Relaxed structures from a DFT study of the asymmetric 45.0° grain boundary (4 -4 1)/(-1 -14 10) (Σ99) in bcc Mo

They can include metastable forms and reference structures, such as a clean host or a free molecule. Learned potentials proposed many of the starting structures, and made any amorphous part.

A form of the boundary (Mo322), relaxed in r2SCAN:
322
Lattice="12.991 0 -0.0115 -2.2925 13.1696 -0.0011 3.0939 1.2155 29.9519" pbc="T T T"
Mo 6.082 2.19 -0.009
Mo 5.349 6.585 0
Mo 4.59 10.973 0.012
Mo 4.201 4.131 0.317
Mo 3.449 8.518 0.343
Mo 2.683 12.892 0.327
Mo 3.062 1.66 0.611
Mo 2.301 6.06 0.633
Mo 1.541 10.437 0.636
Mo 1.137 3.595 0.881
Mo 0.388 7.992 0.895
Mo -0.376 12.371 0.878
Mo 0.001 1.141 1.106
Mo -0.762 5.538 1.104
Mo -1.519 9.921 1.109
Mo 11.064 3.077 1.315
Mo 10.307 7.458 1.308
Mo 9.548 11.854 1.321
Mo 9.146 4.985 1.545
Mo 9.925 0.604 1.553
Mo 8.393 9.386 1.554
Mo 8.006 2.516 1.86
Mo 7.245 6.895 1.865
Mo 6.494 11.298 1.87
Mo 6.106 4.429 2.165
Mo 5.348 8.832 2.201
Mo 4.591 13.215 2.169
Mo 4.967 1.956 2.488
Mo 4.196 6.383 2.53
Mo 3.444 10.76 2.534
Mo 3.034 3.925 2.814
Mo 1.52 12.681 2.823
Mo 2.3 8.336 2.882
Mo 1.901 1.466 3.104
Mo 1.176 5.893 3.14
Mo 0.42 10.279 3.164
Mo 0.013 3.445 3.307
Mo -0.739 7.815 3.313
Mo -1.516 12.195 3.326
Mo 11.091 5.366 3.429
Mo 10.336 9.753 3.435
Mo 11.856 0.992 3.453
Mo 9.876 2.888 3.725
Mo 9.119 7.275 3.683
Mo 8.379 11.671 3.74
Mo 8.78 0.4 4.006
Mo 7.946 4.722 4.027
Mo 7.253 9.154 4.027
Mo 6.89 2.234 4.444
Mo 6.166 6.665 4.394
Mo 5.475 11.105 4.412
Mo 5.021 4.221 4.529
Mo 4.329 8.645 4.628
Mo 3.529 12.922 4.606
Mo 3.713 1.677 4.939
Mo 3.005 6.124 5.119
Mo 2.278 10.622 5.199
Mo 1.832 3.744 5.422
Mo 1.114 8.178 5.462
Mo 0.342 12.511 5.53
Mo 0.663 1.301 5.567
Mo 11.791 3.361 5.627
Mo 9.77 5.196 5.622
Mo -0.049 5.785 5.618
Mo 10.956 7.611 5.575
Mo -0.869 10.074 5.578
Mo 10.192 12.035 5.611
Mo 10.625 0.88 5.7
Mo 9.093 9.511 5.667
Mo 8.084 0.351 6.789
Mo 5.342 0.747 6.843
Mo 4.166 3.561 6.753
Mo 5.237 6.102 6.783
Mo 4.662 11.086 6.838
Mo 6.757 3.215 6.908
Mo 3.517 8.545 6.911
Mo 6.44 8.459 6.865
Mo 7.844 5.609 7.208
Mo 7.5 10.875 7.158
Mo 9.435 2.769 7.324
Mo 9.167 7.854 7.607
Mo 10.83 5.195 7.823
Mo 8.843 13.062 7.816
Mo 12.282 2.329 7.906
Mo 12.011 7.642 7.933
Mo 10.416 10.353 7.858
Mo 0.451 4.776 8.049
Mo 11.624 12.784 7.975
Mo 1.947 2.049 8.1
Mo 0.125 10.077 8.072
Mo 1.532 7.24 8.26
Mo 1.194 12.519 8.439
Mo 3.02 4.684 8.65
Mo 2.649 9.906 8.778
Mo 4.574 1.948 8.894
Mo 4.208 7.13 8.96
Mo 3.802 12.36 8.974
Mo 5.741 4.411 9.108
Mo 5.349 9.607 9.114
Mo 7.236 1.64 9.189
Mo 6.856 6.862 9.341
Mo 6.449 12.05 9.335
Mo 8.404 4.081 9.463
Mo 8 9.293 9.548
Mo 9.88 1.322 9.649
Mo 9.564 6.517 9.799
Mo 9.183 11.682 9.886
Mo 11.098 3.726 9.963
Mo 10.751 8.955 10.049
Mo 12.673 0.994 10.141
Mo 12.277 6.211 10.237
Mo 11.891 11.416 10.31
Mo 0.782 3.448 10.397
Mo 0.404 8.679 10.482
Mo 2.301 0.718 10.559
Mo 1.908 5.935 10.678
Mo 1.532 11.16 10.78
Mo 3.427 3.199 10.876
Mo 3.052 8.407 10.975
Mo 4.971 0.453 11.071
Mo 4.595 5.665 11.175
Mo 4.217 10.88 11.246
Mo 6.136 2.925 11.34
Mo 5.745 8.142 11.423
Mo 5.352 13.336 11.491
Mo 7.268 5.382 11.611
Mo 6.876 10.591 11.673
Mo 8.786 2.623 11.764
Mo 8.414 7.836 11.871
Mo 8.025 13.04 11.943
Mo 9.947 5.077 12.047
Mo 9.565 10.278 12.133
Mo 11.467 2.315 12.218
Mo 11.104 7.538 12.325
Mo 10.716 12.741 12.406
Mo 12.62 4.778 12.503
Mo 12.244 10.001 12.599
Mo 1.159 2.036 12.689
Mo 0.776 7.248 12.784
Mo 0.389 12.462 12.874
Mo 2.293 4.498 12.971
Mo 1.915 9.715 13.061
Mo 3.828 1.75 13.155
Mo 3.442 6.964 13.254
Mo 3.064 12.176 13.34
Mo 4.968 4.213 13.429
Mo 4.587 9.429 13.516
Mo 6.504 1.467 13.614
Mo 6.121 6.682 13.707
Mo 5.74 11.889 13.79
Mo 7.651 3.927 13.889
Mo 7.27 9.143 13.97
Mo 9.175 1.176 14.057
Mo 8.797 6.39 14.152
Mo 8.413 11.601 14.231
Mo 10.324 3.636 14.333
Mo 9.945 8.851 14.425
Mo 11.854 0.887 14.51
Mo 11.472 6.101 14.606
Mo 11.088 11.313 14.697
Mo 12.994 3.349 14.789
Mo 12.618 8.567 14.886
Mo 12.232 13.774 14.965
Mo 1.148 5.811 15.069
Mo 0.772 11.029 15.166
Mo 2.678 3.065 15.258
Mo 2.294 8.277 15.348
Mo 1.912 13.491 15.445
Mo 3.821 5.527 15.53
Mo 3.442 10.742 15.622
Mo 5.353 2.777 15.724
Mo 4.969 7.988 15.803
Mo 4.591 13.202 15.898
Mo 6.496 5.235 15.985
Mo 6.115 10.451 16.065
Mo 8.026 2.489 16.165
Mo 7.645 7.696 16.248
Mo 7.262 12.911 16.341
Mo 9.179 4.949 16.439
Mo 8.798 10.165 16.526
Mo 10.702 2.202 16.615
Mo 10.324 7.414 16.701
Mo 9.938 12.628 16.8
Mo 11.851 4.663 16.894
Mo 11.473 9.88 16.984
Mo 13.377 1.916 17.081
Mo 12.99 7.13 17.171
Mo 12.607 12.342 17.266
Mo 1.522 4.377 17.356
Mo 3.05 1.637 17.549
Mo 1.146 9.6 17.452
Mo 2.662 6.84 17.63
Mo 2.299 12.063 17.737
Mo 4.201 4.1 17.822
Mo 3.819 9.301 17.908
Mo 5.741 1.338 18.012
Mo 5.352 6.542 18.084
Mo 4.98 11.755 18.191
Mo 6.89 3.787 18.282
Mo 6.498 8.996 18.344
Mo 8.414 1.042 18.464
Mo 8.021 6.236 18.532
Mo 7.63 11.453 18.615
Mo 9.549 3.498 18.709
Mo 9.171 8.713 18.78
Mo 8.795 13.925 18.884
Mo 10.714 5.971 18.98
Mo 10.339 11.179 19.079
Mo 12.234 3.218 19.175
Mo 11.858 8.443 19.277
Mo 11.465 13.66 19.395
Mo 13.362 5.699 19.473
Mo 1.875 2.962 19.644
Mo 12.984 10.93 19.558
Mo 1.489 8.167 19.718
Mo 1.093 13.384 19.814
Mo 3.015 5.423 19.906
Mo 2.668 10.652 19.992
Mo 4.583 2.696 20.069
Mo 4.202 7.861 20.156
Mo 3.885 13.056 20.306
Mo 5.766 5.085 20.407
Mo 5.362 10.297 20.492
Mo 7.317 2.328 20.62
Mo 6.91 7.516 20.614
Mo 8.417 4.771 20.841
Mo 8.025 9.967 20.847
Mo 6.53 12.738 20.766
Mo 9.964 2.018 20.981
Mo 9.558 7.248 20.995
Mo 9.192 12.43 21.061
Mo 11.117 4.472 21.177
Mo 10.746 9.694 21.305
Mo 12.572 1.859 21.516
Mo 12.234 7.138 21.695
Mo 13.641 4.301 21.883
Mo 13.315 9.602 21.905
Mo 11.819 12.329 21.855
Mo 15.133 1.594 21.968
Mo 1.755 6.736 22.022
Mo 1.484 12.049 22.049
Mo 4.923 1.316 22.139
Mo 3.35 4.025 22.097
Mo 2.936 9.183 22.132
Mo 4.599 6.524 22.348
Mo 4.331 11.609 22.631
Mo 5.922 8.769 22.747
Mo 6.266 3.503 22.797
Mo 10.249 5.833 23.043
Mo 7.009 11.163 23.047
Mo 9.104 3.292 23.117
Mo 7.326 5.919 23.09
Mo 8.424 13.631 23.112
Mo 8.529 8.276 23.172
Mo 9.6 10.817 23.202
Mo 5.682 14.027 23.166
Mo 3.574 2.343 24.344
Mo 4.673 4.867 24.288
Mo 13.815 8.593 24.337
Mo 3.996 9.182 24.333
Mo 1.975 11.017 24.328
Mo 3.141 13.498 24.255
Mo 13.424 1.867 24.425
Mo 14.634 4.304 24.376
Mo 2.81 6.767 24.38
Mo 13.103 13.077 24.388
Mo 12.652 6.2 24.493
Mo 11.934 10.634 24.533
Mo 11.488 3.756 24.756
Mo 10.761 8.254 24.836
Mo 10.053 12.701 25.016
Mo 10.237 1.456 25.349
Mo 9.437 5.733 25.327
Mo 8.745 10.157 25.426
Mo 8.291 3.273 25.543
Mo 6.876 12.144 25.511
Mo 7.6 7.713 25.561
Mo 6.513 5.224 25.928
Mo 5.82 9.656 25.928
Mo 4.986 13.978 25.949
Mo 5.387 2.707 26.215
Mo 3.89 11.49 26.23
Mo 4.647 7.103 26.272
Mo 3.43 4.625 26.519
Mo 2.675 9.012 26.526
Mo 1.91 13.386 26.502
Mo 15.282 2.183 26.628
Mo 14.505 6.563 26.642
Mo 13.753 10.933 26.648
Mo 13.346 4.099 26.791
Mo 12.59 8.485 26.815
Mo 11.864 12.912 26.851
Mo 12.246 1.697 27.132
Mo 11.466 6.042 27.072
Mo 10.732 10.453 27.141
Mo 10.322 3.618 27.421
Mo 9.57 7.995 27.425
Mo 8.799 12.422 27.466
Mo 9.175 1.163 27.786
Mo 8.418 5.546 27.754
Mo 7.66 9.949 27.789
Mo 7.272 3.08 28.085
Mo 6.521 7.483 28.09
Mo 5.76 11.862 28.095
Mo 5.373 4.992 28.401
Mo 4.62 9.393 28.41
Mo 3.841 13.774 28.402
Mo 4.218 2.524 28.634
Mo 3.459 6.92 28.647
Mo 2.701 11.301 28.639
Mo 15.285 4.457 28.846
Mo 13.765 13.237 28.849
Mo 14.528 8.84 28.851
Mo 14.142 2.007 29.077
Mo 13.378 6.386 29.06
Mo 12.629 10.783 29.074
Mo 12.225 3.941 29.318
Mo 11.465 8.318 29.322
Mo 10.704 12.718 29.344
Mo 11.083 1.486 29.628
Mo 10.317 5.86 29.612
Mo 9.565 10.247 29.638

A form of the boundary (Mo330), relaxed in r2SCAN:
330
Lattice="12.991 0 -0.0035 -2.2925 13.1696 -0.0022 -1.0134 -6.6796 30.7001" pbc="T T T"
Mo 6.116 2.195 0.003
Mo 5.349 6.585 0
Mo 4.574 10.968 -0.004
Mo 4.21 4.111 0.286
Mo 3.44 8.494 0.276
Mo 2.677 12.892 0.279
Mo 3.056 1.643 0.566
Mo 2.295 6.026 0.55
Mo 1.522 10.424 0.557
Mo 1.149 3.564 0.821
Mo 0.375 7.971 0.827
Mo -0.387 12.36 0.835
Mo -0.008 1.129 1.102
Mo -0.773 5.521 1.092
Mo -1.543 9.92 1.111
Mo 11.077 3.073 1.369
Mo 10.3 7.471 1.375
Mo 9.546 11.869 1.384
Mo 9.928 0.62 1.624
Mo 9.16 5.016 1.639
Mo 8.393 9.413 1.64
Mo 8.014 2.555 1.891
Mo 7.251 6.933 1.898
Mo 6.484 11.319 1.888
Mo 6.877 0.056 2.205
Mo 6.118 4.448 2.205
Mo 5.346 8.834 2.192
Mo 4.984 1.973 2.49
Mo 4.212 6.36 2.485
Mo 3.446 10.749 2.474
Mo 3.845 -0.482 2.747
Mo 3.086 3.897 2.736
Mo 2.319 8.274 2.721
Mo 1.904 1.448 3.021
Mo 1.135 5.807 2.981
Mo 0.364 10.236 3.015
Mo -0.008 3.384 3.281
Mo -0.8 7.794 3.281
Mo -1.535 12.202 3.329
Mo 11.854 0.978 3.613
Mo 11.033 5.341 3.573
Mo 10.318 9.76 3.603
Mo 9.948 2.901 3.781
Mo 9.154 7.327 3.8
Mo 8.401 11.695 3.784
Mo 8.751 0.445 4.034
Mo 7.98 4.84 4.1
Mo 7.202 9.23 4.069
Mo 6.877 2.32 4.376
Mo 6.088 6.712 4.375
Mo 5.264 11.06 4.362
Mo 5.812 -0.175 4.761
Mo 5.073 4.255 4.769
Mo 4.227 8.556 4.816
Mo 3.966 1.775 4.938
Mo 2.352 10.513 4.903
Mo 3.141 6.089 4.963
Mo 1.21 8.075 4.987
Mo 2.776 -0.658 5.083
Mo 1.982 3.619 5.087
Mo -0.161 5.561 5.382
Mo 0.689 1.336 5.615
Mo -0.86 10.015 5.555
Mo 12.546 -1.095 5.877
Mo 10.939 7.633 5.878
Mo 10.558 0.775 5.979
Mo 11.784 3.227 5.958
Mo 9.766 5.204 5.994
Mo 9.083 9.71 6.021
Mo 7.029 11.543 6.004
Mo 8.705 2.694 6.05
Mo 7.915 7.248 6.093
Mo 4.766 -0.69 7.226
Mo 1.444 4.716 7.245
Mo 0.236 7.529 7.151
Mo 1.317 10.042 7.197
Mo 1.875 -0.701 7.309
Mo 5.921 1.683 7.301
Mo 3.013 1.875 7.267
Mo 4.214 4.357 7.265
Mo 5.412 6.772 7.26
Mo 2.815 7.213 7.284
Mo 4.002 9.654 7.343
Mo 7.068 4.077 7.616
Mo 7.401 -1.128 7.677
Mo 6.709 9.202 7.805
Mo 8.691 1.161 8.066
Mo 10.327 -1.52 8.246
Mo 9.928 3.662 8.334
Mo 8.346 6.318 8.277
Mo 11.453 0.933 8.445
Mo 9.432 8.783 8.401
Mo 11.015 6.079 8.52
Mo -2.442 11.226 8.619
Mo -0.468 3.35 8.778
Mo -0.953 8.684 8.988
Mo 0.971 0.731 9.117
Mo 2.149 3.184 9.334
Mo 0.621 5.944 9.254
Mo 0.256 11.116 9.326
Mo 3.708 0.447 9.45
Mo 1.828 8.439 9.435
Mo 3.333 5.661 9.495
Mo 4.834 2.89 9.594
Mo 2.959 10.867 9.601
Mo 4.469 8.102 9.709
Mo 6.346 0.15 9.805
Mo 5.954 5.32 9.816
Mo 7.488 2.573 10.026
Mo 5.615 10.544 9.954
Mo 7.081 7.772 10.156
Mo 9.051 -0.191 10.285
Mo 8.658 4.982 10.402
Mo 8.267 10.2 10.487
Mo 10.193 2.254 10.581
Mo 9.798 7.452 10.706
Mo 11.713 -0.484 10.785
Mo 11.328 4.728 10.89
Mo -2.064 9.941 10.999
Mo -0.139 2.003 11.106
Mo -0.525 7.219 11.201
Mo 1.39 -0.75 11.298
Mo 1.028 4.469 11.39
Mo 0.652 9.68 11.486
Mo 2.567 1.725 11.556
Mo 2.199 6.944 11.643
Mo 4.107 -1.013 11.719
Mo 3.719 4.186 11.775
Mo 5.241 1.443 11.941
Mo 3.35 9.405 11.882
Mo 4.848 6.637 12.022
Mo 6.759 -1.319 12.123
Mo 6.359 3.881 12.186
Mo 5.984 9.087 12.292
Mo 7.887 1.126 12.387
Mo 7.496 6.329 12.475
Mo 9.419 -1.624 12.574
Mo 9.027 3.572 12.669
Mo 8.639 8.787 12.769
Mo 10.562 0.836 12.874
Mo 10.176 6.044 12.969
Mo 12.09 -1.914 13.066
Mo -1.283 3.301 13.164
Mo -1.667 8.511 13.268
Mo 0.251 0.559 13.361
Mo -0.127 5.765 13.46
Mo 1.786 -2.189 13.558
Mo 1.412 3.025 13.638
Mo 1.03 8.233 13.724
Mo 2.939 0.278 13.812
Mo 2.561 5.485 13.902
Mo 4.47 -2.47 13.995
Mo 4.088 2.736 14.074
Mo 3.704 7.944 14.162
Mo 5.61 -0.014 14.251
Mo 5.225 5.187 14.331
Mo 7.135 -2.767 14.424
Mo 6.747 2.438 14.509
Mo 6.359 7.646 14.595
Mo 8.27 -0.312 14.688
Mo 7.884 4.894 14.776
Mo 9.799 -3.064 14.872
Mo 9.417 2.148 14.964
Mo 9.033 7.359 15.059
Mo 10.947 -0.597 15.154
Mo 10.562 4.611 15.253
Mo 10.188 9.827 15.344
Mo -0.885 1.872 15.445
Mo -1.27 7.08 15.544
Mo 0.644 -0.875 15.639
Mo 0.26 4.336 15.734
Mo -0.123 9.548 15.827
Mo 1.793 1.589 15.922
Mo 1.407 6.795 16.011
Mo 3.318 -1.163 16.104
Mo 2.93 4.045 16.189
Mo 2.542 9.25 16.274
Mo 4.452 1.296 16.367
Mo 4.067 6.497 16.447
Mo 5.972 -1.461 16.536
Mo 5.589 3.748 16.625
Mo 5.207 8.954 16.703
Mo 7.115 0.998 16.796
Mo 6.738 6.205 16.886
Mo 8.647 -1.749 16.975
Mo 8.264 3.459 17.061
Mo 7.891 8.672 17.14
Mo 9.804 0.719 17.238
Mo 9.425 5.924 17.337
Mo 11.344 -2.027 17.43
Mo 10.959 3.182 17.534
Mo -2.413 8.397 17.632
Mo -0.499 0.44 17.729
Mo -0.886 5.647 17.824
Mo 1.038 -2.303 17.93
Mo 0.65 2.911 18.029
Mo 0.258 8.108 18.124
Mo 2.181 0.155 18.223
Mo 1.79 5.357 18.311
Mo 3.693 -2.603 18.406
Mo 3.318 2.603 18.512
Mo 2.917 7.803 18.575
Mo 4.829 -0.153 18.676
Mo 6.326 -2.922 18.817
Mo 4.436 5.04 18.757
Mo 5.958 2.298 18.923
Mo 5.57 7.496 18.98
Mo 7.478 -0.46 19.055
Mo 7.11 4.759 19.142
Mo 9.025 -3.197 19.213
Mo 8.649 2.015 19.309
Mo 8.287 7.233 19.401
Mo 10.202 -0.736 19.498
Mo 9.816 4.48 19.593
Mo 11.741 -3.458 19.699
Mo -1.651 1.756 19.808
Mo -2.036 6.968 19.914
Mo -0.121 -0.968 19.993
Mo -0.516 4.23 20.117
Mo 1.409 -3.717 20.211
Mo 1.019 1.502 20.296
Mo 0.626 6.674 20.413
Mo 2.596 -1.288 20.543
Mo 4.062 -4.061 20.745
Mo 2.189 3.91 20.673
Mo 3.723 1.163 20.883
Mo 3.33 6.333 20.894
Mo 5.208 -1.618 20.989
Mo 6.717 -4.384 21.098
Mo 4.843 3.594 21.104
Mo 6.343 0.822 21.204
Mo 5.969 6.037 21.249
Mo 7.849 -1.955 21.264
Mo 9.421 -4.632 21.372
Mo 9.056 0.54 21.445
Mo 7.528 3.299 21.365
Mo 8.706 5.752 21.581
Mo 10.63 -2.2 21.711
Mo 10.144 3.133 21.921
Mo 12.119 -4.742 22.08
Mo -1.338 0.404 22.178
Mo 0.244 -2.3 22.297
Mo -1.777 5.55 22.253
Mo 1.331 0.166 22.421
Mo -0.251 2.822 22.364
Mo -0.65 8.003 22.453
Mo 0.986 5.323 22.632
Mo 2.968 -2.718 22.894
Mo 2.276 7.612 23.021
Mo 2.608 2.407 23.083
Mo 5.675 -3.17 23.355
Mo 6.862 -0.729 23.414
Mo 4.265 -0.289 23.438
Mo 5.463 2.126 23.434
Mo 6.664 4.609 23.432
Mo 3.756 4.801 23.397
Mo 7.802 7.185 23.39
Mo 8.36 -3.559 23.502
Mo 9.441 -1.045 23.547
Mo 8.233 1.767 23.454
Mo 4.911 7.174 23.473
Mo 1.762 -0.764 24.605
Mo 0.972 3.79 24.648
Mo 2.648 -5.059 24.695
Mo 0.594 -3.227 24.677
Mo -0.089 1.279 24.705
Mo -2.108 3.256 24.74
Mo -0.881 5.709 24.719
Mo -1.262 -1.15 24.821
Mo -2.869 7.578 24.821
Mo 10.537 -3.531 25.144
Mo 8.988 5.148 25.083
Mo 9.838 0.922 25.316
Mo 7.695 2.864 25.612
Mo 6.901 7.141 25.615
Mo 8.467 -1.592 25.712
Mo 6.536 0.395 25.736
Mo 7.324 -4.029 25.795
Mo 5.711 4.709 25.761
Mo 5.45 -2.073 25.882
Mo 4.604 2.229 25.929
Mo 3.864 6.658 25.937
Mo 4.413 -4.577 26.336
Mo 3.589 -0.228 26.323
Mo 2.8 4.163 26.323
Mo 2.475 -2.747 26.63
Mo 1.697 1.644 26.598
Mo 0.926 6.039 26.665
Mo 1.276 -5.211 26.914
Mo 0.523 -0.844 26.898
Mo -0.271 3.582 26.917
Mo -0.641 -3.277 27.096
Mo -1.356 1.143 27.125
Mo -2.177 5.505 27.086
Mo 11.212 -5.718 27.369
Mo 10.477 -1.311 27.418
Mo 9.685 3.1 27.417
Mo 9.313 -3.753 27.684
Mo 8.542 0.677 27.717
Mo 7.773 5.035 27.677
Mo 7.358 -1.79 27.977
Mo 6.591 2.586 27.962
Mo 5.832 6.965 27.951
Mo 6.231 -4.265 28.224
Mo 5.465 0.124 28.214
Mo 4.693 4.51 28.208
Mo 4.331 -2.35 28.506
Mo 3.559 2.035 28.494
Mo 2.799 6.427 28.494
Mo 3.193 -4.836 28.81
Mo 2.426 -0.45 28.8
Mo 1.663 3.928 28.807
Mo 1.284 -2.929 29.059
Mo 0.517 1.467 29.06
Mo -0.251 5.863 29.074
Mo 0.131 -5.386 29.315
Mo -0.623 -0.988 29.324
Mo -1.4 3.411 29.33
Mo 11.22 -3.436 29.588
Mo 10.449 0.963 29.607
Mo 9.685 5.355 29.597
Mo 10.064 -5.877 29.864
Mo 9.302 -1.487 29.872
Mo 8.528 2.919 29.877
Mo 8.154 -3.94 30.142
Mo 7.382 0.457 30.148
Mo 6.621 4.841 30.132
Mo 7 -6.408 30.42
Mo 6.237 -2.011 30.422
Mo 5.467 2.373 30.413
